Relaxed structures from a DFT study of Mn on Zn's site at the intrinsic stacking fault on (111) in ZnSe (F-43m)

They can include metastable forms and reference structures, such as a clean host or a free molecule. Learned potentials proposed many of the starting structures, and made any amorphous part.

A guest at one site (MnSe96Zn95, net moment 5 μB), relaxed in r2SCAN:
192
Lattice="12.0207 -6.9402 0 0 13.8803 0 0 0 26.1967" pbc="T T T"
Zn 4.017 -0.006 0.007
Zn 2.004 3.482 0.007
Zn 12.011 6.934 0.007
Se 6.012 -3.47 2.442
Se 10.018 -3.47 2.441
Se 8.015 -0.001 2.442
Se 6.01 3.47 2.441
Se 10.016 3.47 2.442
Se 0.001 6.942 2.442
Se 4.007 6.941 2.442
Se 8.013 6.939 2.442
Se 2.004 10.411 2.441
Se 4.013 -0.004 2.457
Se 2.004 3.477 2.457
Se 12.015 6.937 2.457
Zn 8.015 -4.628 3.259
Zn 2.004 -1.158 3.263
Zn 6.017 -1.16 3.267
Zn 10.019 -1.157 3.259
Zn -0.001 2.314 3.263
Zn 4.009 2.314 3.263
Zn 8.013 2.312 3.259
Zn 2.004 5.79 3.267
Zn 6.009 5.783 3.259
Zn 10.012 5.78 3.267
Zn 0 9.255 3.259
Zn 4.008 9.255 3.259
Se 8.015 -4.627 5.713
Se 2.004 -1.157 5.717
Se 6.013 -1.158 5.719
Se 10.018 -1.157 5.713
Se 0 2.314 5.716
Se 4.008 2.314 5.717
Se 8.014 2.313 5.713
Se 2.004 5.786 5.719
Se 6.01 5.783 5.713
Se 10.015 5.782 5.719
Se 0 9.254 5.713
Se 4.008 9.254 5.713
Zn 10.017 -5.784 6.532
Zn 4.008 -2.314 6.532
Zn 8.017 -2.315 6.533
Zn 2.004 1.157 6.532
Zn 6.011 1.156 6.532
Zn 10.018 1.157 6.529
Zn 0 4.627 6.532
Zn 4.008 4.627 6.532
Zn 8.012 4.625 6.533
Zn 2.004 8.1 6.533
Zn 6.011 8.097 6.529
Zn 0 11.567 6.532
Se 10.018 -5.783 8.985
Se 4.007 -2.313 8.985
Se 8.015 -2.314 8.985
Se 2.004 1.157 8.985
Se 6.011 1.157 8.985
Se 10.018 1.157 8.982
Se 0 4.627 8.985
Se 4.007 4.627 8.985
Se 8.013 4.626 8.985
Se 2.004 8.098 8.985
Se 6.011 8.097 8.982
Se 0 11.567 8.985
Zn 6.011 -3.471 9.806
Zn 10.018 -3.47 9.808
Zn 0.001 0 9.806
Zn 4.007 0 9.807
Zn 8.015 0 9.806
Zn 2.004 3.47 9.806
Zn 6.01 3.47 9.808
Zn 10.018 3.47 9.806
Zn 0 6.941 9.806
Zn 4.008 6.941 9.806
Zn 8.014 6.94 9.806
Zn 2.004 10.411 9.808
Se 6.01 -3.471 12.264
Se 10.017 -3.47 12.266
Se 0.001 0 12.265
Se 4.007 0 12.265
Se 8.015 0.001 12.264
Se 2.004 3.47 12.265
Se 6.011 3.47 12.266
Se 10.018 3.469 12.264
Se 0 6.94 12.264
Se 4.008 6.94 12.264
Se 8.014 6.941 12.264
Se 2.004 10.41 12.266
Zn 10.018 -5.784 13.089
Zn 4.008 -2.313 13.089
Zn 8.013 -2.313 13.087
Zn 2.004 1.157 13.09
Zn 6.011 1.156 13.089
Zn 10.018 1.157 13.09
Zn 0.001 4.627 13.089
Zn 4.007 4.627 13.089
Zn 8.016 4.628 13.087
Zn 2.004 8.095 13.087
Zn 6.011 8.097 13.09
Zn 0 11.567 13.089
Se 10.018 -5.783 15.546
Se 4.007 -2.313 15.547
Se 8.01 -2.311 15.544
Se 2.004 1.157 15.548
Se 6.01 1.157 15.547
Se 10.018 1.157 15.549
Se 0 4.626 15.546
Se 4.008 4.626 15.547
Se 8.018 4.629 15.544
Se 2.004 8.092 15.544
Se 6.011 8.097 15.549
Se 0.001 11.567 15.547
Zn 6.009 -3.47 16.367
Zn 10.013 -3.468 16.359
Zn 0 0 16.367
Zn 4.008 0 16.367
Zn 8.013 0.001 16.367
Zn 2.004 3.47 16.367
Zn 6.015 3.473 16.359
Zn 10.019 3.47 16.367
Zn 0 6.939 16.367
Zn 4.008 6.939 16.367
Zn 8.015 6.941 16.367
Zn 2.004 10.405 16.359
Se 6.008 -3.469 18.82
Se 10.008 -3.464 18.809
Se 0.001 0 18.82
Se 4.006 0.001 18.82
Se 8.012 0.002 18.82
Se 2.004 3.469 18.82
Se 6.021 3.476 18.809
Se 10.021 3.471 18.82
Se 0 6.937 18.82
Se 4.008 6.937 18.82
Se 8.017 6.942 18.82
Se 2.004 10.399 18.809
Zn 8.011 -4.625 19.637
Zn 12.009 -4.62 19.622
Zn 6.009 -1.156 19.639
Zn 10.015 -1.155 19.637
Zn 4.019 2.32 19.622
Zn 8.017 2.315 19.637
Zn 2.004 5.782 19.639
Zn 6.014 5.785 19.637
Zn 10.019 5.784 19.639
Zn 0 9.25 19.637
Zn 4.007 9.25 19.637
Zn 2.004 12.71 19.622
Se 11.971 -4.598 22.072
Se 6.008 -1.155 22.094
Se 10.007 -1.149 22.091
Se 4.057 2.342 22.072
Se 8.026 2.318 22.091
Se 2.004 5.78 22.094
Se 6.021 5.791 22.091
Se 10.02 5.785 22.094
Se -0.001 9.241 22.091
Se 4.009 9.241 22.091
Se 8.002 9.259 22.091
Se 2.004 12.666 22.072
Zn 8.011 -2.311 22.912
Zn 12.009 -2.297 22.911
Mn 2.003 1.157 22.914
Zn 6.03 1.159 22.911
Zn 10.017 1.157 22.914
Zn 4.019 4.643 22.911
Zn 8.018 4.629 22.913
Zn 12.013 4.608 22.911
Zn 2.004 8.093 22.913
Zn 6.011 8.097 22.914
Zn 9.998 8.099 22.911
Zn 4.015 11.549 22.911
Se 10.018 -5.784 25.366
Se 4.008 -2.313 25.366
Se 8.014 -2.313 25.366
Se 2.004 1.157 25.431
Se 6.011 1.156 25.366
Se 10.018 1.157 25.368
Se 0.001 4.627 25.366
Se 4.007 4.627 25.366
Se 8.014 4.627 25.366
Se 2.004 8.097 25.366
Se 6.011 8.097 25.368
Se 0 11.567 25.366
Zn 6.011 -3.47 26.185
Zn 10.018 -3.47 26.184
Zn 8.014 0 26.185
Zn 6.011 3.47 26.184
Zn 10.018 3.47 26.185
Zn 0.001 6.94 26.185
Zn 4.007 6.94 26.185
Zn 8.014 6.94 26.185
Zn 2.004 10.411 26.184

A guest at one site (MnSe96Zn95, net moment 5 μB), relaxed in r2SCAN:
192
Lattice="12.0207 -6.9402 0 0 13.8803 0 0 0 26.1967" pbc="T T T"
Se 6.01 -3.47 2.439
Se 10.018 -3.471 2.441
Se 0 0 2.441
Se 4.007 0 2.441
Se 8.014 0 2.439
Se 2.004 3.47 2.441
Se 6.009 3.469 2.441
Se 10.018 3.47 2.439
Se 0 6.94 2.439
Se 4.007 6.94 2.439
Se 8.014 6.94 2.439
Se 2.004 10.411 2.441
Zn 8.013 -4.626 3.255
Zn 2.004 -1.156 3.259
Zn 6.011 -1.157 3.257
Zn 10.017 -1.157 3.255
Zn 0.001 2.313 3.259
Zn 4.006 2.313 3.259
Zn 8.014 2.314 3.255
Zn 2.004 5.784 3.257
Zn 6.011 5.784 3.255
Zn 10.017 5.783 3.257
Zn 0 9.253 3.255
Zn 4.007 9.253 3.255
Se 8.012 -4.625 5.708
Se 2.004 -1.155 5.712
Se 6.01 -1.157 5.71
Se 10.015 -1.156 5.708
Se 0.001 2.313 5.712
Se 4.006 2.313 5.712
Se 8.015 2.315 5.708
Se 2.004 5.783 5.71
Se 6.012 5.784 5.708
Se 10.018 5.784 5.71
Se 0.001 9.251 5.708
Se 4.007 9.251 5.708
Zn 10.015 -5.782 6.523
Zn 8.013 -2.313 6.528
Zn 12.018 -2.312 6.523
Zn 2.004 1.157 6.538
Zn 6.013 1.158 6.523
Zn 10.017 1.157 6.526
Zn 4.01 4.628 6.523
Zn 8.015 4.627 6.528
Zn 2.004 8.096 6.528
Zn 6.011 8.097 6.526
Zn 0.001 11.564 6.523
Zn 4.007 11.564 6.523
Se 10.011 -5.78 8.976
Se 8.014 -2.313 8.981
Se 12.015 -2.31 8.976
Se 2.004 1.157 8.992
Se 6.017 1.16 8.976
Se 10.017 1.157 8.979
Se 4.013 4.63 8.976
Se 8.014 4.627 8.981
Se 2.004 8.096 8.981
Se 6.011 8.097 8.979
Se 0 11.56 8.976
Se 4.007 11.56 8.976
Zn 6.012 -3.472 9.804
Zn 10.017 -3.469 9.806
Zn 4.02 -0.007 9.79
Zn 8.016 0 9.804
Zn 2.004 3.485 9.79
Zn 6.012 3.471 9.806
Zn 10.016 3.468 9.804
Zn -0.001 6.942 9.804
Zn 4.008 6.942 9.804
Zn 8.012 6.94 9.804
Zn 12.008 6.933 9.79
Zn 2.004 10.409 9.806
Se 4.06 -0.031 12.244
Se 2.004 3.532 12.244
Se 11.968 6.909 12.244
Se 10.021 -3.472 12.266
Se 8.027 -0.005 12.263
Se 12.019 0.014 12.263
Se 6.007 3.468 12.266
Se 10.006 3.461 12.263
Se 8.001 6.935 12.263
Se 4.009 6.954 12.263
Se 2.004 10.415 12.266
Se 6.021 10.401 12.263
Zn 8.018 -2.316 13.091
Zn 12.013 -2.293 13.091
Mn 2.004 1.157 13.086
Zn 6.032 1.153 13.091
Zn 10.017 1.157 13.095
Zn 4.015 4.647 13.091
Zn 8.01 4.624 13.091
Zn 12.007 4.61 13.091
Zn 2.003 8.102 13.091
Zn 6.01 8.097 13.095
Zn 9.996 8.093 13.091
Zn 4.02 11.55 13.091
Se 8.014 -2.314 15.55
Se 8.013 4.626 15.55
Se 2.003 8.097 15.55
Se 4.008 -2.313 15.55
Se 2.003 1.157 15.608
Se 6.011 1.155 15.55
Se 10.017 1.157 15.552
Se 0.001 4.628 15.55
Se 4.006 4.628 15.55
Se 12.019 4.627 15.55
Se 6.01 8.097 15.552
Se 10.017 8.096 15.55
Zn 6.011 -3.47 16.371
Zn 10.018 -3.471 16.369
Zn 4.016 -0.005 16.388
Zn 8.014 -0.001 16.371
Zn 2.003 3.48 16.388
Zn 6.01 3.47 16.369
Zn 10.017 3.47 16.371
Zn 0 6.941 16.371
Zn 4.007 6.94 16.371
Zn 8.014 6.939 16.371
Zn 12.012 6.935 16.388
Zn 2.003 10.411 16.369
Se 6.012 -3.471 18.824
Se 10.018 -3.471 18.823
Se 4.012 -0.003 18.838
Se 8.015 -0.001 18.824
Se 2.003 3.476 18.838
Se 6.01 3.47 18.823
Se 10.016 3.47 18.824
Se 0 6.942 18.824
Se 4.006 6.942 18.824
Se 8.013 6.939 18.824
Se 12.015 6.937 18.838
Se 2.003 10.411 18.823
Zn 8.015 -4.628 19.641
Zn 2.004 -1.158 19.644
Zn 6.016 -1.16 19.648
Zn 10.019 -1.157 19.641
Zn -0.001 2.314 19.644
Zn 4.008 2.314 19.644
Zn 8.013 2.312 19.641
Zn 2.003 5.79 19.648
Zn 6.009 5.783 19.641
Zn 10.012 5.78 19.648
Zn 0 9.255 19.641
Zn 4.007 9.255 19.641
Se 8.014 -4.627 22.094
Se 2.004 -1.157 22.098
Se 6.013 -1.158 22.1
Se 10.018 -1.157 22.095
Se 0 2.314 22.098
Se 4.007 2.314 22.098
Se 8.013 2.313 22.095
Se 2.004 5.786 22.1
Se 6.01 5.783 22.094
Se 10.015 5.782 22.1
Se 0 9.254 22.095
Se 4.007 9.254 22.094
Zn 10.017 -5.784 22.914
Zn 4.007 -2.314 22.914
Zn 8.016 -2.315 22.914
Zn 2.004 1.157 22.914
Zn 6.011 1.156 22.914
Zn 10.017 1.157 22.911
Zn 0 4.627 22.914
Zn 4.007 4.627 22.914
Zn 8.011 4.625 22.914
Zn 2.004 8.1 22.914
Zn 6.01 8.097 22.911
Zn 0 11.567 22.914
Se 10.017 -5.784 25.367
Se 4.007 -2.313 25.367
Se 8.015 -2.314 25.367
Se 2.003 1.157 25.367
Se 6.01 1.156 25.367
Se 10.017 1.157 25.365
Se 0 4.627 25.367
Se 4.007 4.627 25.367
Se 8.013 4.626 25.367
Se 2.004 8.098 25.367
Se 6.01 8.097 25.365
Se 0 11.567 25.367
Zn 6.011 -3.47 26.182
Zn 10.018 -3.471 26.184
Zn 0 0 26.184
Zn 4.007 0 26.184
Zn 8.014 0 26.182
Zn 2.004 3.47 26.184
Zn 6.009 3.469 26.184
Zn 10.017 3.47 26.182
Zn 0 6.94 26.182
Zn 4.007 6.94 26.182
Zn 8.014 6.94 26.182
Zn 2.004 10.411 26.184

A guest at one site (MnSe96Zn95, net moment 5 μB), relaxed in r2SCAN:
192
Lattice="12.0207 -6.9402 0 0 13.8803 0 0 0 26.1967" pbc="T T T"
Se 6.007 -3.468 2.436
Se 10.018 -3.471 2.438
Se 0 0 2.439
Se 4.007 0 2.438
Se 8.014 0 2.441
Se 2.004 3.469 2.438
Se 6.015 3.472 2.436
Se 10.018 3.47 2.438
Se 0 6.935 2.436
Se 4.007 6.94 2.441
Se 8.015 6.94 2.438
Se 2.003 10.41 2.438
Zn 8.01 -4.624 3.248
Zn 4.012 2.316 3.248
Zn 0 9.248 3.248
Zn 2.004 -1.157 3.257
Zn 6.009 -1.156 3.257
Zn 10.017 -1.158 3.257
Zn 0 2.313 3.257
Zn 8.016 2.314 3.257
Zn 2.004 5.782 3.257
Zn 6.012 5.785 3.257
Zn 10.018 5.783 3.257
Zn 4.006 9.254 3.257
Se 8.004 -4.621 5.699
Se 2.003 -1.156 5.71
Se 6.008 -1.155 5.711
Se 10.017 -1.16 5.711
Se 0 2.312 5.71
Se 4.017 2.319 5.699
Se 8.017 2.315 5.711
Se 2.004 5.78 5.711
Se 6.014 5.785 5.711
Se 10.019 5.784 5.71
Se 0 9.242 5.699
Se 4.004 9.255 5.711
Zn 10.005 -5.776 6.512
Zn 4.006 -2.313 6.531
Zn 8.011 -2.312 6.527
Zn 2.016 1.164 6.512
Zn 6.014 1.158 6.527
Zn 10.018 1.153 6.527
Zn 0.001 4.625 6.531
Zn 4.01 4.628 6.527
Zn 8.016 4.628 6.531
Zn 2.004 8.093 6.527
Zn 6.008 8.099 6.527
Zn 0.001 11.553 6.512
Se 9.968 -5.755 8.962
Se 4.004 -2.311 8.985
Se 8.003 -2.306 8.981
Se 10.017 1.143 8.981
Se 2.053 1.185 8.962
Se 6.023 1.162 8.981
Se 0 4.622 8.985
Se 4.018 4.634 8.981
Se 8.018 4.629 8.985
Se 2.005 8.084 8.981
Se 5.999 8.103 8.981
Se 0 11.51 8.962
Zn 6.006 -3.468 9.808
Zn 10.004 -3.455 9.806
Mn 0 0 9.81
Zn 4.027 0.004 9.806
Zn 8.014 0 9.809
Zn 2.017 3.485 9.806
Zn 6.015 3.473 9.808
Zn 10.011 3.451 9.806
Zn 0 6.935 9.808
Zn 4.007 6.94 9.809
Zn 7.994 6.944 9.806
Zn 2.01 10.391 9.806
Se 6.01 -3.47 12.267
Se 10.017 -3.471 12.267
Se 0 0 12.328
Se 4.007 0.001 12.266
Se 8.014 0 12.267
Se 2.005 3.47 12.266
Se 6.011 3.47 12.267
Se 10.018 3.469 12.267
Se 0 6.94 12.267
Se 4.007 6.94 12.267
Se 8.014 6.941 12.266
Se 2.003 10.409 12.266
Zn 10.008 -5.778 13.111
Zn 4.007 -2.313 13.092
Zn 8.014 -2.313 13.092
Zn 2.014 1.162 13.111
Zn 6.011 1.156 13.092
Zn 10.017 1.157 13.092
Zn 0 4.626 13.092
Zn 4.007 4.627 13.092
Zn 8.014 4.627 13.092
Zn 2.004 8.097 13.092
Zn 6.01 8.096 13.093
Zn 0 11.555 13.111
Se 10.012 -5.781 15.566
Se 4.007 -2.313 15.551
Se 8.013 -2.313 15.551
Se 2.009 1.159 15.566
Se 6.011 1.157 15.551
Se 10.017 1.156 15.551
Se 0 4.626 15.551
Se 4.008 4.627 15.551
Se 8.015 4.627 15.551
Se 2.004 8.096 15.551
Se 6.01 8.097 15.551
Se 0 11.561 15.566
Zn 6.01 -3.47 16.37
Zn 10.017 -3.466 16.376
Zn 0 0 16.37
Zn 4.012 -0.001 16.376
Zn 8.014 0 16.37
Zn 2.005 3.474 16.376
Zn 6.011 3.47 16.37
Zn 10.014 3.467 16.376
Zn 0 6.939 16.37
Zn 4.007 6.94 16.37
Zn 8.01 6.939 16.376
Zn 2.007 10.407 16.376
Se 6.011 -3.47 18.823
Se 10.018 -3.468 18.827
Se 0 0 18.825
Se 4.009 -0.001 18.827
Se 8.014 0 18.823
Se 2.004 3.472 18.827
Se 6.01 3.47 18.823
Se 10.016 3.469 18.827
Se 0 6.94 18.823
Se 4.007 6.94 18.823
Se 8.013 6.939 18.827
Se 2.005 10.409 18.827
Zn 8.014 -4.627 19.642
Zn 2.004 -1.157 19.641
Zn 6.012 -1.158 19.642
Zn 10.018 -1.155 19.642
Zn 0 2.313 19.641
Zn 4.007 2.313 19.642
Zn 8.012 2.312 19.642
Zn 2.004 5.785 19.642
Zn 6.009 5.782 19.642
Zn 10.018 5.783 19.642
Zn 0 9.253 19.642
Zn 4.009 9.253 19.642
Se 8.014 -4.627 22.095
Se 2.004 -1.157 22.095
Se 6.011 -1.157 22.095
Se 10.018 -1.156 22.095
Se 0 2.313 22.095
Se 4.007 2.313 22.095
Se 8.013 2.313 22.095
Se 2.004 5.784 22.095
Se 6.01 5.783 22.095
Se 10.018 5.783 22.095
Se 0 9.253 22.095
Se 4.008 9.253 22.095
Zn 10.018 -5.784 22.912
Zn 4.007 -2.313 22.91
Zn 8.015 -2.314 22.912
Zn 2.004 1.157 22.912
Zn 6.01 1.156 22.912
Zn 10.017 1.157 22.912
Zn 0 4.626 22.91
Zn 4.007 4.627 22.912
Zn 8.014 4.627 22.91
Zn 2.004 8.097 22.912
Zn 6.011 8.096 22.912
Zn 0 11.567 22.912
Se 10.018 -5.784 25.365
Se 4.006 -2.313 25.363
Se 8.014 -2.313 25.366
Se 2.004 1.156 25.365
Se 6.011 1.156 25.366
Se 10.017 1.156 25.366
Se 0 4.626 25.363
Se 4.007 4.627 25.366
Se 8.015 4.627 25.363
Se 2.004 8.097 25.366
Se 6.011 8.097 25.366
Se 0 11.567 25.365
Zn 6.009 -3.469 26.18
Zn 10.018 -3.47 26.181
Zn 0 0 26.183
Zn 4.007 0 26.181
Zn 8.014 0 26.183
Zn 2.004 3.47 26.181
Zn 6.012 3.471 26.18
Zn 10.018 3.47 26.181
Zn 0 6.938 26.18
Zn 4.007 6.94 26.183
Zn 8.014 6.94 26.181
Zn 2.004 10.41 26.181

A guest at one site (MnSe96Zn95, net moment 5 μB), relaxed in r2SCAN:
192
Lattice="12.0207 -6.9402 0 0 13.8803 0 0 0 26.1967" pbc="T T T"
Se 6.012 -3.471 2.442
Se 10.018 -3.47 2.442
Se 0 0 2.442
Se 4.007 0 2.442
Se 8.014 0 2.439
Se 2.004 3.47 2.442
Se 6.009 3.469 2.442
Se 10.018 3.47 2.442
Se 0 6.942 2.442
Se 4.007 6.94 2.439
Se 8.014 6.94 2.442
Se 2.004 10.41 2.442
Zn 8.015 -4.628 3.26
Zn 2.004 -1.157 3.259
Zn 6.011 -1.157 3.257
Zn 10.018 -1.156 3.257
Zn 0.001 2.313 3.259
Zn 4.006 2.313 3.26
Zn 8.014 2.313 3.257
Zn 2.004 5.784 3.257
Zn 6.01 5.783 3.257
Zn 10.018 5.783 3.259
Zn 0.001 9.255 3.26
Zn 4.008 9.253 3.257
Se 8.015 -4.628 5.713
Se 2.004 -1.157 5.713
Se 6.011 -1.157 5.71
Se 10.017 -1.157 5.71
Se 0 2.313 5.713
Se 4.006 2.313 5.713
Se 8.014 2.313 5.71
Se 2.004 5.783 5.71
Se 6.011 5.784 5.71
Se 10.018 5.783 5.713
Se 0 9.255 5.713
Se 4.007 9.253 5.71
Zn 10.019 -5.784 6.531
Zn 4.008 -2.314 6.526
Zn 8.014 -2.313 6.527
Zn 2.003 1.156 6.531
Zn 6.011 1.157 6.527
Zn 10.018 1.156 6.527
Zn 0.001 4.627 6.526
Zn 4.008 4.627 6.527
Zn 8.014 4.626 6.526
Zn 2.004 8.096 6.527
Zn 6.011 8.097 6.527
Zn 0.001 11.568 6.531
Se 10.019 -5.784 8.985
Se 4.008 -2.314 8.979
Se 8.013 -2.313 8.98
Se 2.003 1.156 8.985
Se 6.012 1.157 8.98
Se 10.018 1.155 8.98
Se 0 4.628 8.979
Se 4.009 4.627 8.98
Se 8.013 4.626 8.979
Se 2.004 8.095 8.98
Se 6.01 8.097 8.98
Se 0 11.568 8.985
Zn 6.011 -3.47 9.804
Zn 10.018 -3.468 9.8
Zn 0.001 0 9.814
Zn 4.01 -0.001 9.8
Zn 8.014 0 9.803
Zn 2.004 3.472 9.8
Zn 6.011 3.47 9.804
Zn 10.016 3.468 9.8
Zn 0 6.94 9.804
Zn 4.007 6.94 9.803
Zn 8.012 6.939 9.8
Zn 2.006 10.409 9.8
Se 6.012 -3.471 12.263
Se 10.017 -3.463 12.258
Se 0 0 12.275
Se 4.014 -0.004 12.258
Se 8.014 0 12.261
Se 2.004 3.477 12.258
Se 6.01 3.469 12.263
Se 10.011 3.466 12.258
Se 0 6.941 12.263
Se 4.007 6.94 12.261
Se 8.008 6.937 12.258
Se 2.01 10.406 12.258
Zn 10.005 -5.776 13.074
Zn 4.009 -2.314 13.09
Zn 8.013 -2.312 13.088
Zn 2.017 1.164 13.074
Zn 6.013 1.156 13.088
Zn 10.016 1.155 13.088
Zn 0 4.628 13.09
Zn 4.008 4.628 13.088
Zn 8.013 4.626 13.09
Zn 2.005 8.095 13.088
Zn 6.009 8.096 13.088
Zn 0 11.551 13.074
Se 9.964 -5.752 15.528
Se 4.004 -2.312 15.549
Se 8.004 -2.305 15.547
Se 10.015 1.143 15.547
Se 2.058 1.188 15.528
Se 6.023 1.161 15.547
Se 0 4.623 15.548
Se 4.018 4.635 15.547
Se 8.017 4.628 15.549
Se 2.006 8.083 15.547
Se 5.998 8.101 15.547
Se 0 11.504 15.528
Zn 6.007 -3.468 16.369
Zn 10.006 -3.453 16.369
Mn 0 0 16.36
Zn 4.028 0.002 16.369
Zn 8.014 0 16.373
Zn 2.016 3.487 16.369
Zn 6.014 3.472 16.369
Zn 10.009 3.451 16.369
Zn 0 6.936 16.369
Zn 4.007 6.94 16.373
Zn 7.993 6.942 16.369
Zn 2.013 10.391 16.37
Se 6.011 -3.47 18.823
Se 10.018 -3.47 18.823
Se 4.008 -0.001 18.823
Se 8.014 0 18.826
Se 2.003 3.471 18.823
Se 6.011 3.47 18.823
Se 10.017 3.47 18.823
Se 0 6.94 18.823
Se 4.007 6.94 18.826
Se 8.014 6.939 18.823
Se 2.005 10.41 18.823
Se 0 0 18.88
Zn 8.014 -4.627 19.64
Zn 6.011 -1.157 19.642
Zn 10.018 -1.157 19.642
Zn 4.007 2.313 19.64
Zn 8.014 2.313 19.642
Zn 2.004 5.783 19.642
Zn 6.011 5.783 19.642
Zn 0 9.253 19.64
Zn 4.008 9.254 19.642
Zn 2.012 -1.161 19.659
Zn 0 2.323 19.659
Zn 10.01 5.779 19.659
Se 8.015 -4.627 22.094
Se 2.009 -1.16 22.109
Se 6.012 -1.158 22.096
Se 10.018 -1.156 22.096
Se 0 2.32 22.109
Se 4.007 2.313 22.094
Se 8.013 2.313 22.096
Se 2.003 5.785 22.096
Se 6.01 5.782 22.096
Se 10.012 5.78 22.109
Se 0 9.254 22.094
Se 4.009 9.253 22.096
Zn 10.017 -5.783 22.916
Zn 4.013 -2.317 22.92
Zn 8.016 -2.314 22.913
Zn 2.005 1.157 22.916
Zn 6.01 1.156 22.913
Zn 10.017 1.158 22.913
Zn 0.001 4.633 22.92
Zn 4.006 4.626 22.913
Zn 8.009 4.624 22.92
Zn 2.004 8.098 22.913
Zn 6.012 8.096 22.913
Zn 0.001 11.566 22.916
Se 10.017 -5.783 25.37
Se 4.01 -2.315 25.372
Se 8.015 -2.314 25.366
Se 2.004 1.157 25.37
Se 6.01 1.156 25.366
Se 10.018 1.157 25.366
Se 0 4.629 25.372
Se 4.007 4.626 25.366
Se 8.012 4.625 25.372
Se 2.004 8.098 25.366
Se 6.012 8.096 25.366
Se 0 11.566 25.37
Zn 6.013 -3.472 26.186
Zn 10.018 -3.47 26.186
Zn 0.001 0 26.185
Zn 4.008 0 26.186
Zn 8.014 0 26.183
Zn 2.004 3.47 26.186
Zn 6.008 3.468 26.186
Zn 10.017 3.47 26.186
Zn 0.001 6.943 26.186
Zn 4.007 6.94 26.183
Zn 8.014 6.94 26.186
Zn 2.004 10.41 26.186
